Relaxed structures: Fe(110) on V2C(110) (ζ-Fe2N structure)

The metal film is strained to fit the substrate, and the learned potential PET-MAD placed it. DFT then relaxed the substrate's upper half and the film's two nearest planes, with the rest of the film rigid.

The interface (12 C, 24 Fe and 24 V atoms), relaxed in r2SCAN+rVV10:
60
Lattice="0 4.994 0 -7.2856 0 0 0 0 27.4645" pbc="T T F"
V -6.988 0.359 5.5
V -3.346 2.138 5.5
C -6.268 3.677 5.989
C -2.626 3.813 5.989
V -0.82 2.959 6.362
V -4.463 4.532 6.363
V -1.968 0.386 7.074
C -3.784 1.248 7.144
C -0.141 1.249 7.144
V -5.611 2.11 7.074
V -3.015 2.918 7.968
V -6.658 4.572 7.967
V -4.155 0.382 8.883
V -0.512 2.115 8.883
V -5.213 2.876 9.702
V -1.571 4.615 9.702
C -7.048 3.745 9.756
C -3.406 3.745 9.756
V -6.376 0.373 10.711
C -0.906 1.237 10.655
C -4.559 1.272 10.662
V -2.734 2.118 10.702
V -0.135 2.861 11.531
V -3.795 4.638 11.506
V -1.357 0.358 12.423
V -5.076 2.14 12.436
V -2.425 2.871 13.18
C -4.295 3.783 13.221
C -0.586 3.693 13.299
V -6.094 4.66 13.352
V -3.657 0.422 14.156
C -1.836 1.25 14.202
C -5.421 1.331 14.308
V -0.015 2.096 14.422
V -4.38 2.962 15.012
V -1.282 4.456 14.996
Fe -2.431 1.876 16.037
Fe -5.379 1.199 16.39
Fe -0.476 2.99 16.744
Fe -5.603 3.838 16.682
Fe -3.046 4.484 16.682
Fe -0.431 0.517 16.823
Fe -4.137 2.848 18.454
Fe -4.223 0.381 18.555
Fe -1.816 1.262 18.59
Fe -6.554 2.062 18.588
Fe -1.764 3.753 18.616
Fe -6.603 4.56 18.688
Fe -0.547 0.392 20.559
Fe -5.404 1.224 20.559
Fe -2.976 2.056 20.559
Fe -0.547 2.889 20.559
Fe -5.404 3.721 20.559
Fe -2.976 4.553 20.559
Fe -4.19 0.392 22.578
Fe -1.762 1.224 22.578
Fe -6.619 2.056 22.578
Fe -4.19 2.889 22.578
Fe -1.762 3.721 22.578
Fe -6.619 4.553 22.578

The substrate's slab alone (12 C and 24 V atoms), relaxed in r2SCAN+rVV10:
36
Lattice="0 4.994 0 -7.2856 0 0 0 0 27.4645" pbc="T T F"
V -6.988 0.359 5.5
V -3.346 2.138 5.5
C -6.268 3.677 5.989
C -2.626 3.813 5.989
V -0.82 2.959 6.362
V -4.463 4.532 6.363
V -1.968 0.386 7.074
C -3.784 1.248 7.144
C -0.141 1.249 7.144
V -5.611 2.11 7.074
V -3.015 2.918 7.968
V -6.658 4.572 7.967
V -4.155 0.382 8.883
V -0.512 2.115 8.883
V -5.213 2.876 9.702
V -1.571 4.615 9.702
C -7.048 3.745 9.756
C -3.406 3.745 9.756
C -0.908 1.237 10.649
C -4.551 1.26 10.649
V -6.373 0.376 10.709
V -2.731 2.121 10.709
V -0.151 2.873 11.518
V -3.794 4.617 11.519
V -1.292 0.417 12.439
V -4.934 2.079 12.439
V -2.34 2.885 13.331
C -4.166 3.749 13.258
C -0.523 3.741 13.258
V -5.983 4.606 13.331
V -3.48 0.464 14.038
V -7.123 2.032 14.037
C -5.318 1.18 14.415
C -1.675 1.316 14.415
V -4.598 2.855 14.903
V -0.954 4.636 14.902

The strained film alone (24 Fe atoms), relaxed in r2SCAN+rVV10:
24
Lattice="0 4.994 0 -7.2856 0 0 0 0 27.4645" pbc="T T F"
Fe -5.44 0.725 17.283
Fe -3.012 1.557 17.283
Fe -0.583 2.39 17.283
Fe -5.44 3.222 17.283
Fe -3.012 4.054 17.283
Fe -0.583 4.887 17.283
Fe -1.788 0.735 19.209
Fe -6.645 1.568 19.209
Fe -4.217 2.4 19.209
Fe -1.788 3.232 19.209
Fe -6.645 4.065 19.209
Fe -4.217 4.897 19.209
Fe -5.436 0.732 21.192
Fe -3.007 1.564 21.192
Fe -0.579 2.397 21.192
Fe -5.436 3.229 21.192
Fe -3.007 4.061 21.192
Fe -0.579 4.894 21.192
Fe -1.793 0.732 23.211
Fe -6.65 1.564 23.211
Fe -4.221 2.397 23.211
Fe -1.793 3.229 23.211
Fe -6.65 4.061 23.211
Fe -4.221 4.894 23.211

The substrate's slab alone (12 C and 24 V atoms), relaxed in r2SCAN+rVV10:
36
Lattice="0 4.994 0 -7.2856 0 0 0 0 27.4645" pbc="T T F"
V -6.988 0.359 5.5
V -3.346 2.138 5.5
C -6.268 3.677 5.989
C -2.626 3.813 5.989
V -0.82 2.959 6.362
V -4.463 4.532 6.363
V -1.968 0.386 7.074
C -3.784 1.248 7.144
C -0.141 1.249 7.144
V -5.611 2.11 7.074
V -3.015 2.918 7.968
V -6.658 4.572 7.967
V -4.155 0.382 8.883
V -0.512 2.115 8.883
V -5.213 2.876 9.702
V -1.571 4.615 9.702
C -7.048 3.745 9.756
C -3.406 3.745 9.756
V -6.374 0.375 10.708
C -0.905 1.242 10.653
C -4.548 1.256 10.652
V -2.732 2.123 10.711
V -0.139 2.873 11.52
V -3.785 4.619 11.521
V -1.332 0.417 12.435
V -4.98 2.083 12.432
V -2.379 2.904 13.303
C -4.218 3.74 13.269
C -0.572 3.752 13.273
V -6.023 4.594 13.299
V -3.533 0.433 14.083
V -7.181 2.067 14.097
C -5.399 1.171 14.386
C -1.757 1.333 14.39
V -4.722 2.895 14.963
V -1.087 4.597 14.961
